Relaxed structures: I-42d ZnSnAs2(110) on Fm-3m Cs2PtCl6(110)

3 cells of ZnSnAs2(110) on 2 of Cs2PtCl6(110), with [1-11] along [1-10]; the film is strained by +0.2% and +0.1% in the plane and +0.0% along its normal. The learned potential PET-MAD placed the film on the substrate, for up to three pairs of terminations. DFT then relaxed up to 6 Å on each side of the interface, with the rest of the substrate held and the rest of the film rigid, and the same atoms of each slab alone.

The interface (66 As, 72 Cl, 24 Cs, 12 Pt, 33 Sn and 33 Zn atoms), relaxed in r2SCAN+rVV10:
240
Lattice="7.1792 0 0 0 20.306 0 0 0 57.6" pbc="T T F"
Cl 1.934 5.071 6.634
Cl 5.24 5.074 6.629
Cl 1.934 15.224 6.634
Cl 5.24 15.227 6.629
Cs 0.004 2.634 8.293
Cl 3.589 2.735 8.273
Pt 3.588 5.075 8.274
Cl 3.586 7.416 8.27
Cs 0 7.516 8.297
Cs 0.004 12.787 8.293
Cl 3.589 12.887 8.273
Pt 3.588 15.228 8.274
Cl 3.586 17.569 8.27
Cs 0 17.669 8.297
Cl 1.934 5.073 9.944
Cl 5.246 5.074 9.94
Cl 1.934 15.226 9.944
Cl 5.246 15.227 9.94
Cl 1.645 -0.001 10.189
Cl 5.535 -0.002 10.19
Cl 1.645 10.152 10.189
Cl 5.535 10.151 10.19
Pt 0.001 0.001 11.857
Cl 0 2.339 11.857
Cs 3.59 2.548 11.869
Cs 3.593 7.604 11.866
Cl 0 7.816 11.86
Pt 0.001 10.154 11.857
Cl 0 12.492 11.857
Cs 3.59 12.701 11.869
Cs 3.593 17.757 11.866
Cl 0 17.969 11.86
Cl 1.654 0 13.514
Cl 5.526 0 13.514
Cl 1.654 10.153 13.514
Cl 5.526 10.153 13.514
Cl 1.936 5.077 13.796
Cl 5.243 5.077 13.796
Cl 1.936 15.229 13.796
Cl 5.243 15.229 13.796
Cs 0 2.538 15.45
Cl 3.59 2.738 15.45
Pt 3.59 5.077 15.45
Cl 3.59 7.415 15.45
Cs 0 7.615 15.45
Cs 0 12.691 15.45
Cl 3.59 12.891 15.45
Pt 3.59 15.229 15.45
Cl 3.59 17.568 15.45
Cs 0 17.768 15.45
Cl 1.936 5.077 17.104
Cl 5.243 5.077 17.104
Cl 1.936 15.229 17.104
Cl 5.243 15.229 17.104
Cl 1.654 0 17.386
Cl 5.526 0 17.386
Cl 1.654 10.153 17.386
Cl 5.526 10.153 17.386
Pt 0 0 19.039
Cl 0 2.339 19.039
Cs 3.59 2.538 19.039
Cs 3.59 7.615 19.039
Cl 0 7.814 19.039
Pt 0 10.153 19.039
Cl 0 12.492 19.039
Cs 3.59 12.691 19.039
Cs 3.59 17.768 19.039
Cl 0 17.967 19.039
Cl 1.654 0 20.693
Cl 5.526 0 20.693
Cl 1.654 10.153 20.693
Cl 5.526 10.153 20.693
Cl 1.936 5.077 20.975
Cl 5.243 5.077 20.975
Cl 1.936 15.229 20.975
Cl 5.243 15.229 20.975
Cs 0.024 2.532 22.627
Cl 3.597 2.74 22.633
Pt 3.592 5.078 22.627
Cl 3.59 7.415 22.608
Cs 0.01 7.676 22.645
Cl 3.588 12.892 22.628
Pt 3.593 15.226 22.626
Cl 3.6 17.567 22.617
Cs 0.02 17.783 22.598
Cs 0.014 12.654 22.669
Cl 1.942 5.081 24.292
Cl 5.24 5.084 24.292
Cl 1.942 15.229 24.292
Cl 5.243 15.213 24.289
Cl 1.774 20.302 24.443
Cl 5.534 0.037 24.522
Cl 1.741 10.187 24.456
Cl 5.475 10.225 24.583
Cs 3.546 7.748 26.051
Cs 3.633 17.811 26.073
Cl 7.159 17.948 26.105
Cl 0.028 2.321 26.229
Cs 3.59 2.468 26.151
Cl 7.087 7.817 26.159
Pt 7.112 10.158 26.236
Cs 3.517 12.58 26.156
Pt 0.004 20.287 26.153
Cl 7.129 12.505 26.356
Cl 1.657 20.136 27.817
Cl 1.579 10.011 27.898
Cl 5.574 20.292 27.893
Cl 5.489 10.121 28.025
As 6.415 16.787 29.695
As 1.668 3.294 29.769
As 6.476 6.474 29.821
As 1.684 13.291 29.792
As 3.922 9.968 30.139
As 3.975 19.898 30.064
Zn 1.618 10.87 30.188
Sn 1.669 0.806 30.302
Sn 6.588 14.367 30.415
Zn 6.701 4.102 30.493
Sn 4.214 7.502 30.572
Zn 4.309 17.514 30.575
Zn 0.221 17.379 31.921
As 5.045 3.156 32.001
Zn 2.628 3.787 31.963
As 0.292 9.914 32.004
As 2.611 16.649 32.036
Sn 0.351 7.298 32.081
Zn 5.154 10.634 32.134
Sn 2.731 14.033 32.077
Sn 5.14 0.545 32.162
As 5.187 13.103 32.197
As 0.364 19.846 32.185
As 2.748 6.247 32.27
As 6.372 16.536 34.035
As 1.584 2.965 34.054
As 3.982 9.739 34.082
Zn 1.52 0.501 34.162
Sn 6.309 3.898 34.172
Zn 3.944 7.276 34.198
Sn 1.53 10.667 34.174
Zn 6.332 14.074 34.188
Sn 3.906 17.436 34.179
As 6.279 6.52 34.26
As 1.486 13.279 34.261
As 3.854 20.052 34.297
As 2.664 6.523 36.138
As 5.057 13.292 36.138
As 0.271 20.06 36.138
Zn 5.109 0.506 36.236
Sn 2.723 3.899 36.231
Zn 0.323 7.275 36.236
Sn 5.116 10.668 36.231
Zn 2.716 14.043 36.236
Sn 0.33 17.436 36.231
As 5.169 2.961 36.33
As 0.383 9.73 36.33
As 2.776 16.498 36.33
As 6.363 6.346 38.208
As 1.577 13.115 38.208
As 3.97 19.884 38.208
Sn 1.525 0.518 38.304
Zn 6.307 3.89 38.301
Sn 3.918 7.287 38.304
Zn 1.521 10.658 38.301
Sn 6.311 14.055 38.304
Zn 3.914 17.427 38.301
As 1.468 3.14 38.399
As 3.861 9.909 38.399
As 6.254 16.677 38.399
As 5.057 3.139 40.276
As 0.271 9.907 40.276
As 2.664 16.676 40.276
Sn 5.116 0.515 40.369
Zn 2.716 3.89 40.374
Sn 0.33 7.284 40.369
Zn 5.109 10.659 40.374
Sn 2.723 14.052 40.369
Zn 0.323 17.428 40.374
As 2.776 6.345 40.468
As 5.169 13.114 40.468
As 0.383 19.883 40.468
As 1.577 2.962 42.346
As 3.97 9.731 42.346
As 6.363 16.5 42.346
Zn 1.521 0.505 42.439
Sn 6.311 3.902 42.443
Zn 3.914 7.274 42.439
Sn 1.525 10.671 42.443
Zn 6.307 14.043 42.439
Sn 3.918 17.44 42.443
As 6.254 6.524 42.537
As 1.468 13.293 42.537
As 3.861 20.062 42.537
As 2.664 6.523 44.415
As 5.057 13.292 44.415
As 0.271 20.06 44.415
Zn 5.109 0.506 44.512
Sn 2.723 3.899 44.507
Zn 0.323 7.275 44.512
Sn 5.116 10.668 44.507
Zn 2.716 14.043 44.512
Sn 0.33 17.436 44.507
As 5.169 2.961 44.606
As 0.383 9.73 44.606
As 2.776 16.498 44.606
As 6.386 6.354 46.47
As 1.6 13.123 46.47
As 3.993 19.892 46.47
Sn 1.538 0.504 46.572
Zn 6.322 3.897 46.554
Sn 3.931 7.273 46.572
Zn 1.536 10.665 46.554
Sn 6.324 14.042 46.572
Zn 3.929 17.434 46.554
As 1.485 3.131 46.692
As 3.878 9.899 46.692
As 6.271 16.668 46.692
As 5.02 3.139 48.523
As 0.234 9.908 48.523
As 2.627 16.677 48.523
Sn 5.139 0.524 48.658
As 2.786 6.32 48.727
Sn 0.353 7.293 48.658
As 5.179 13.089 48.727
Sn 2.746 14.062 48.658
As 0.392 19.857 48.727
Zn 2.653 3.843 48.778
Zn 5.046 10.611 48.778
Zn 0.26 17.38 48.778
Zn 1.823 0.782 50.245
Zn 4.216 7.55 50.245
Zn 6.609 14.319 50.245
Sn 6.695 4.049 50.275
Sn 1.909 10.818 50.275
Sn 4.302 17.587 50.275
As 6.401 6.558 50.906
As 1.615 13.326 50.906
As 4.008 20.095 50.906
As 1.75 3.09 50.954
As 4.143 9.859 50.954
As 6.536 16.628 50.954

The strained slab of I-42d ZnSnAs2(110) alone (66 As, 33 Sn and 33 Zn atoms), relaxed in r2SCAN+rVV10:
132
Lattice="7.1792 0 0 0 20.306 0 0 0 34.56" pbc="T T F"
As 1.685 3.236 6.683
As 4.079 10.005 6.683
As 6.472 16.774 6.683
As 6.515 6.465 6.764
As 1.729 13.234 6.764
As 4.122 20.003 6.765
Sn 1.861 0.822 7.405
Zn 6.739 4.097 7.437
Sn 4.254 7.591 7.404
Zn 1.953 10.866 7.437
Sn 6.647 14.359 7.404
Zn 4.347 17.634 7.437
As 5.082 3.153 8.929
Zn 2.691 3.828 8.875
As 0.295 9.921 8.929
Zn 5.084 10.597 8.875
As 2.689 16.69 8.929
Zn 0.298 17.366 8.875
Sn 5.186 0.536 9.003
Sn 0.4 7.305 9.003
Sn 2.793 14.073 9.003
As 2.818 6.301 9.129
As 5.211 13.069 9.129
As 0.425 19.838 9.129
As 1.627 2.995 10.96
As 4.02 9.764 10.96
As 6.413 16.532 10.96
Zn 1.585 0.529 11.101
Sn 6.346 3.913 11.091
Zn 3.978 7.297 11.1
Sn 1.56 10.681 11.09
Zn 6.371 14.066 11.1
Sn 3.953 17.45 11.091
As 6.314 6.531 11.176
As 1.528 13.299 11.176
As 3.921 20.068 11.176
As 2.703 6.536 13.05
As 5.096 13.305 13.05
As 0.31 20.073 13.05
Zn 5.149 0.519 13.147
Sn 2.763 3.912 13.142
Zn 0.362 7.288 13.147
Sn 5.156 10.681 13.142
Zn 2.756 14.057 13.147
Sn 0.37 17.45 13.142
As 5.208 2.974 13.241
As 0.422 9.743 13.241
As 2.815 16.512 13.241
As 6.402 6.36 15.119
As 1.616 13.128 15.119
As 4.009 19.897 15.119
Sn 1.564 0.531 15.216
Zn 6.346 3.903 15.213
Sn 3.958 7.3 15.216
Zn 1.56 10.672 15.213
Sn 6.351 14.068 15.216
Zn 3.953 17.44 15.213
As 1.508 3.153 15.31
As 3.901 9.922 15.31
As 6.294 16.691 15.31
As 5.096 3.152 17.188
As 0.31 9.921 17.188
As 2.703 16.689 17.188
Sn 5.156 0.528 17.28
Zn 2.756 3.904 17.286
Sn 0.37 7.297 17.28
Zn 5.149 10.672 17.286
Sn 2.763 14.065 17.28
Zn 0.362 17.441 17.286
As 2.815 6.359 17.379
As 5.208 13.127 17.379
As 0.422 19.896 17.379
As 1.616 2.975 19.257
As 4.009 9.744 19.257
As 6.402 16.513 19.257
Zn 1.56 0.519 19.351
Sn 6.351 3.916 19.354
As 6.294 6.537 19.448
Zn 3.953 7.287 19.351
Sn 1.564 10.684 19.354
As 1.508 13.306 19.448
Zn 6.346 14.056 19.351
Sn 3.958 17.453 19.354
As 3.901 20.075 19.448
As 2.703 6.536 21.326
As 5.096 13.305 21.326
As 0.31 20.073 21.326
Zn 5.149 0.519 21.424
Sn 2.763 3.912 21.418
Zn 0.362 7.288 21.424
Sn 5.156 10.681 21.418
Zn 2.756 14.057 21.424
Sn 0.37 17.45 21.418
As 5.208 2.974 21.517
As 0.422 9.743 21.517
As 2.815 16.512 21.517
As 6.425 6.368 23.381
As 1.639 13.136 23.381
As 4.032 19.905 23.381
Sn 1.577 0.518 23.484
Zn 6.361 3.91 23.465
Sn 3.97 7.286 23.484
Zn 1.575 10.679 23.465
Sn 6.363 14.055 23.484
Zn 3.968 17.447 23.465
As 1.524 3.144 23.604
As 3.917 9.912 23.604
As 6.311 16.681 23.604
As 5.059 3.152 25.434
As 0.273 9.921 25.434
As 2.667 16.69 25.434
Sn 5.179 0.537 25.57
As 2.825 6.333 25.638
Sn 0.393 7.306 25.57
As 5.218 13.102 25.638
Sn 2.786 14.075 25.57
As 0.432 19.87 25.638
Zn 2.692 3.856 25.689
Zn 5.086 10.624 25.689
Zn 0.299 17.393 25.689
Zn 1.862 0.795 27.157
Sn 6.735 4.062 27.186
Zn 4.255 7.564 27.157
Sn 1.949 10.831 27.186
Zn 6.648 14.332 27.157
Sn 4.342 17.6 27.186
As 6.44 6.571 27.817
As 1.654 13.34 27.817
As 4.047 20.108 27.817
As 1.79 3.103 27.865
As 4.183 9.872 27.865
As 6.576 16.641 27.865
